Relaxed surfaces of ZnGa11Al6Ni18 (P-62m)

Miller indices refer to the conventional cell with roughly a = 8.6 Å, c = 8.0 Å. A slab's termination, or an adsorbate's site, needn't be the most stable one. Unless it was free, the lattice is the bulk crystal's, which may come from another functional.

A (0001) slab (12 Al, 22 Ga, 36 Ni and 2 Zn atoms), relaxed in r2SCAN with the first 36 atoms held:
72
Lattice="8.4876 0 0 -4.2438 7.3505 0 0 0 27.9324" pbc="T T F"
Al 5.659 0 5.648
Al 1.414 2.45 5.648
Al -2.83 4.901 5.648
Ni 1.417 0 5.829
Ni -0.709 1.227 5.829
Ni 3.538 1.225 5.834
Ni 5.657 2.452 5.834
Ni -0.708 3.677 5.834
Ni 3.536 3.673 5.834
Ni 1.414 4.899 5.834
Ni -0.705 6.125 5.834
Ni 3.535 6.123 5.829
Ga 0 0 7.731
Ga 2.835 0 7.742
Ga -1.418 2.455 7.742
Ga 4.244 2.45 7.747
Ga 0 4.9 7.747
Ga 2.826 4.895 7.742
Ni 1.416 0 9.712
Ni -0.708 1.226 9.712
Ni 3.538 1.224 9.741
Ni 5.658 2.452 9.741
Ni -0.709 3.676 9.741
Ni 3.535 3.674 9.741
Ni 1.415 4.898 9.741
Ni -0.705 6.126 9.741
Ni 3.536 6.125 9.712
Al 5.665 0 9.751
Al 1.411 2.444 9.751
Al -2.833 4.906 9.751
Zn 0 0 11.728
Ga 2.787 0 11.728
Ga -1.394 2.414 11.728
Ga 4.244 2.45 11.728
Ga 0 4.9 11.728
Ga 2.85 4.936 11.728
Ni 1.413 0 13.74
Al 5.664 0 13.705
Ni -0.707 1.224 13.74
Ni 3.534 1.224 13.703
Al 1.412 2.445 13.705
Ni 5.661 2.448 13.703
Ni -0.707 3.672 13.703
Ni 3.537 3.678 13.703
Al -2.832 4.905 13.705
Ni 1.417 4.902 13.703
Ni -0.71 6.127 13.703
Ni 3.537 6.127 13.74
Ga 0 0 15.718
Ga 2.836 0 15.708
Ga -1.418 2.456 15.708
Ga 4.244 2.45 15.691
Ga 0 4.9 15.691
Ga 2.826 4.895 15.708
Ni 1.416 0 17.703
Ni -0.708 1.226 17.703
Ni 3.543 1.226 17.683
Ni 5.654 2.455 17.683
Ni -0.71 3.681 17.683
Ni 3.534 3.669 17.683
Ni 1.41 4.895 17.683
Ni -0.701 6.124 17.683
Ni 3.536 6.124 17.703
Al 5.663 0 17.771
Al 1.412 2.446 17.771
Al -2.831 4.904 17.771
Zn 0 0 19.708
Ga 2.838 0 19.69
Ga -1.419 2.458 19.69
Ga 4.244 2.45 19.695
Ga 0 4.9 19.695
Ga 2.825 4.892 19.69

A (0001) slab with H added as an adsorbate (12 Al, 22 Ga, 1 H, 36 Ni and 2 Zn atoms), relaxed in r2SCAN with the first 36 atoms held:
73
Lattice="8.4876 0 0 -4.2438 7.3505 0 0 0 27.9324" pbc="T T F"
Zn 0 0 5.724
Ga 2.832 0 5.737
Ga -1.416 2.452 5.737
Ga 4.244 2.45 5.73
Ga 0 4.9 5.73
Ga 2.828 4.898 5.737
Ni 1.415 0 7.731
Al 5.663 0 7.656
Ni -0.708 1.226 7.731
Ni 3.542 1.225 7.739
Al 1.412 2.446 7.656
Ni 5.655 2.455 7.739
Ni -0.71 3.68 7.739
Ni 3.534 3.67 7.739
Al -2.832 4.904 7.656
Ni 1.412 4.896 7.739
Ni -0.702 6.125 7.739
Ni 3.536 6.125 7.731
Ga 0 0 9.722
Ga 2.845 0 9.722
Ga -1.423 2.464 9.722
Ga 4.244 2.45 9.722
Ga 0 4.9 9.722
Ga 2.821 4.886 9.722
Ni 1.416 0 11.689
Al 5.665 0 11.728
Ni -0.708 1.226 11.689
Ni 3.538 1.224 11.718
Al 1.411 2.444 11.728
Ni 5.658 2.452 11.718
Ni -0.709 3.676 11.718
Ni 3.535 3.674 11.718
Al -2.833 4.906 11.728
Ni 1.415 4.898 11.718
Ni -0.705 6.126 11.718
Ni 3.536 6.125 11.689
Zn 0 0 13.702
Ga 2.785 0 13.697
Ga -1.392 2.412 13.697
Ga 4.244 2.45 13.699
Ga 0 4.9 13.699
Ga 2.851 4.939 13.697
Ni 1.41 0 15.733
Al 5.664 0 15.693
Ni -0.705 1.222 15.733
Ni 3.535 1.221 15.692
Al 1.412 2.445 15.693
Ni 5.662 2.451 15.692
Ni -0.71 3.672 15.692
Ni 3.534 3.678 15.692
Al -2.832 4.905 15.693
Ni 1.418 4.9 15.692
Ni -0.708 6.129 15.692
Ni 3.539 6.129 15.733
Ga 0 0 17.722
Ga 2.82 0 17.695
Ga -1.41 2.442 17.695
Ga 4.244 2.45 17.674
Ga 0 4.9 17.674
Ga 2.834 4.908 17.695
Ni 3.535 1.227 19.584
Ni 5.657 2.448 19.584
Ni -0.704 3.675 19.584
Ni 3.539 3.676 19.584
Ni 1.414 4.903 19.584
Ni -0.709 6.123 19.584
Ni 1.426 0 19.665
Ni -0.713 1.235 19.665
Ni 3.531 6.115 19.665
Al 5.644 0 19.785
Al 1.422 2.463 19.785
Al -2.822 4.888 19.785
H 0 0 20.543

A (0001) slab with Cl added as an adsorbate (12 Al, 1 Cl, 22 Ga, 36 Ni and 2 Zn atoms), relaxed in r2SCAN with the first 36 atoms held:
73
Lattice="8.4876 0 0 -4.2438 7.3505 0 0 0 27.9324" pbc="T T F"
Al 5.659 0 5.648
Al 1.414 2.45 5.648
Al -2.83 4.901 5.648
Ni 1.417 0 5.829
Ni -0.709 1.227 5.829
Ni 3.538 1.225 5.834
Ni 5.657 2.452 5.834
Ni -0.708 3.677 5.834
Ni 3.536 3.673 5.834
Ni 1.414 4.899 5.834
Ni -0.705 6.125 5.834
Ni 3.535 6.123 5.829
Ga 0 0 7.731
Ga 2.835 0 7.742
Ga -1.418 2.455 7.742
Ga 4.244 2.45 7.747
Ga 0 4.9 7.747
Ga 2.826 4.895 7.742
Ni 1.416 0 9.712
Ni -0.708 1.226 9.712
Ni 3.538 1.224 9.741
Ni 5.658 2.452 9.741
Ni -0.709 3.676 9.741
Ni 3.535 3.674 9.741
Ni 1.415 4.898 9.741
Ni -0.705 6.126 9.741
Ni 3.536 6.125 9.712
Al 5.665 0 9.751
Al 1.411 2.444 9.751
Al -2.833 4.906 9.751
Zn 0 0 11.728
Ga 2.787 0 11.728
Ga -1.394 2.414 11.728
Ga 4.244 2.45 11.728
Ga 0 4.9 11.728
Ga 2.85 4.936 11.728
Ni 1.413 0.009 13.738
Ni 3.537 1.219 13.701
Al 1.415 2.445 13.709
Ni 5.665 2.442 13.703
Ni -0.704 3.665 13.703
Ni 3.544 3.681 13.71
Al -2.833 4.906 13.699
Ni 1.419 4.896 13.701
Ni -0.717 6.121 13.71
Ni 3.529 6.132 13.738
Al 1.419 7.347 13.709
Ni -0.705 1.22 13.76
Ga 2.818 0.009 15.713
Ga 4.253 2.433 15.69
Ga -1.429 2.474 15.712
Ga 0.01 4.884 15.69
Ga 2.827 4.915 15.713
Ga -4.223 7.313 15.732
Ni 3.534 3.656 17.631
Ni -0.69 6.118 17.631
Ni 1.415 0.002 17.733
Ni -0.707 1.224 17.709
Ni 3.555 1.221 17.674
Ni 5.669 2.429 17.7
Ni -0.694 3.655 17.7
Al -2.833 4.907 17.722
Ni 1.408 4.883 17.674
Ni 3.534 6.126 17.734
Al 1.42 2.432 17.782
Al 1.428 7.337 17.781
Ga 4.192 2.481 19.691
Ga -1.589 2.752 19.75
Ga 2.806 4.818 19.661
Ga -0.001 4.96 19.691
Zn -4.16 7.207 19.742
Ga -1.334 7.329 19.661
Cl 7.767 1.243 21.4

A (0001) slab with Cl added as an adsorbate (12 Al, 1 Cl, 22 Ga, 36 Ni and 2 Zn atoms), relaxed in r2SCAN with the first 36 atoms held:
73
Lattice="8.4876 0 0 -4.2438 7.3505 0 0 0 27.9324" pbc="T T F"
Zn 0 0 5.724
Ga 2.832 0 5.737
Ga -1.416 2.452 5.737
Ga 4.244 2.45 5.73
Ga 0 4.9 5.73
Ga 2.828 4.898 5.737
Ni 1.415 0 7.731
Al 5.663 0 7.656
Ni -0.708 1.226 7.731
Ni 3.542 1.225 7.739
Al 1.412 2.446 7.656
Ni 5.655 2.455 7.739
Ni -0.71 3.68 7.739
Ni 3.534 3.67 7.739
Al -2.832 4.904 7.656
Ni 1.412 4.896 7.739
Ni -0.702 6.125 7.739
Ni 3.536 6.125 7.731
Ga 0 0 9.722
Ga 2.845 0 9.722
Ga -1.423 2.464 9.722
Ga 4.244 2.45 9.722
Ga 0 4.9 9.722
Ga 2.821 4.886 9.722
Ni 1.416 0 11.689
Al 5.665 0 11.728
Ni -0.708 1.226 11.689
Ni 3.538 1.224 11.718
Al 1.411 2.444 11.728
Ni 5.658 2.452 11.718
Ni -0.709 3.676 11.718
Ni 3.535 3.674 11.718
Al -2.833 4.906 11.728
Ni 1.415 4.898 11.718
Ni -0.705 6.126 11.718
Ni 3.536 6.125 11.689
Zn 0 0 13.709
Ga 2.785 0.003 13.696
Ga 7.092 2.41 13.696
Ga 4.244 2.45 13.705
Ga 0 4.9 13.691
Ga 2.854 4.937 13.696
Al 5.668 0.004 15.685
Ni -0.706 1.232 15.733
Ni 3.538 1.215 15.696
Al 1.413 2.44 15.685
Ni 5.666 2.456 15.696
Ni -0.705 3.681 15.688
Ni 3.527 3.679 15.696
Ni 1.409 4.899 15.688
Al 5.651 4.906 15.685
Ni -0.704 6.121 15.688
Ni 3.53 6.123 15.733
Ni -2.824 7.346 15.733
Ga 0 0 17.686
Ga -1.393 2.496 17.699
Ga 4.244 2.45 17.664
Ga 0 4.9 17.723
Ga 2.779 4.896 17.699
Ga -1.386 7.309 17.699
Ni -0.702 1.224 19.586
Ni 3.545 1.229 19.578
Ni 5.651 2.455 19.578
Ni 3.536 3.666 19.578
Ni 3.535 6.13 19.586
Ni -2.833 7.347 19.586
Al 5.678 0.031 19.701
Al 1.432 2.418 19.701
Ni -0.721 3.656 19.675
Ni 1.438 4.898 19.675
Al 5.622 4.901 19.701
Ni -0.717 6.147 19.675
Cl 0 4.9 21.472

A (0001) slab with Cl added as an adsorbate (12 Al, 1 Cl, 22 Ga, 36 Ni and 2 Zn atoms), relaxed in r2SCAN with the first 36 atoms held:
73
Lattice="8.4876 0 0 -4.2438 7.3505 0 0 0 27.9324" pbc="T T F"
Al 5.659 0 5.648
Al 1.414 2.45 5.648
Al -2.83 4.901 5.648
Ni 1.417 0 5.829
Ni -0.709 1.227 5.829
Ni 3.538 1.225 5.834
Ni 5.657 2.452 5.834
Ni -0.708 3.677 5.834
Ni 3.536 3.673 5.834
Ni 1.414 4.899 5.834
Ni -0.705 6.125 5.834
Ni 3.535 6.123 5.829
Ga 0 0 7.731
Ga 2.835 0 7.742
Ga -1.418 2.455 7.742
Ga 4.244 2.45 7.747
Ga 0 4.9 7.747
Ga 2.826 4.895 7.742
Ni 1.416 0 9.712
Ni -0.708 1.226 9.712
Ni 3.538 1.224 9.741
Ni 5.658 2.452 9.741
Ni -0.709 3.676 9.741
Ni 3.535 3.674 9.741
Ni 1.415 4.898 9.741
Ni -0.705 6.126 9.741
Ni 3.536 6.125 9.712
Al 5.665 0 9.751
Al 1.411 2.444 9.751
Al -2.833 4.906 9.751
Zn 0 0 11.728
Ga 2.787 0 11.728
Ga -1.394 2.414 11.728
Ga 4.244 2.45 11.728
Ga 0 4.9 11.728
Ga 2.85 4.936 11.728
Al 5.666 0.003 13.704
Ni 3.535 1.221 13.703
Al 1.411 2.444 13.707
Ni 5.661 2.449 13.706
Ni -0.71 3.671 13.703
Ni 3.536 3.684 13.708
Al -2.83 4.908 13.704
Ni 1.423 4.904 13.708
Ni -0.709 6.127 13.706
Ni 3.536 6.124 13.743
Ni 1.409 0.004 13.751
Ni -0.701 1.222 13.751
Ga 4.235 2.443 15.68
Ga 7.074 2.442 15.708
Ga -0.002 4.889 15.68
Ga 2.838 4.916 15.729
Ga -1.422 7.347 15.708
Ga 4.236 7.338 15.744
Ni 3.528 1.221 17.664
Ni 5.647 2.426 17.658
Ni 3.525 3.642 17.653
Ni -0.707 3.666 17.664
Ni 1.391 4.873 17.653
Ni -0.723 6.103 17.658
Ni 3.533 6.119 17.749
Ni 7.769 1.224 17.755
Al 1.399 2.423 17.8
Al 5.635 4.898 17.75
Ni -2.824 7.34 17.755
Al 1.424 7.329 17.75
Ga 3.169 0.004 19.692
Ga 4.22 2.475 19.721
Ga -1.581 2.746 19.692
Ga 2.763 4.786 19.663
Ga 0.033 4.892 19.721
Zn 4.157 7.2 19.746
Cl 0.462 0.8 21.616
